Relaxed crystal structures

YAgO2 (I41/amd), relaxed in r2SCAN:
{"group": "I4_1/amd", "origin": 2, "cell": {"a": 6.95, "c": 10.644}, "sites": [["Ag", "8e", 0, 0.25, 0.7477], ["Y", "8d", 0, 0, 0.5], ["O", "16h", 0, 0.4572, 0.28]]}

YAuO2 (R-3m), relaxed in HSEsol:
{"group": "R-3m", "cell": {"a": 3.523, "c": 17.886}, "sites": [["Au", "3a", 0, 0, 0], ["Y", "3b", 0, 0, 0.5], ["O", "6c", 0, 0, 0.1116]]}
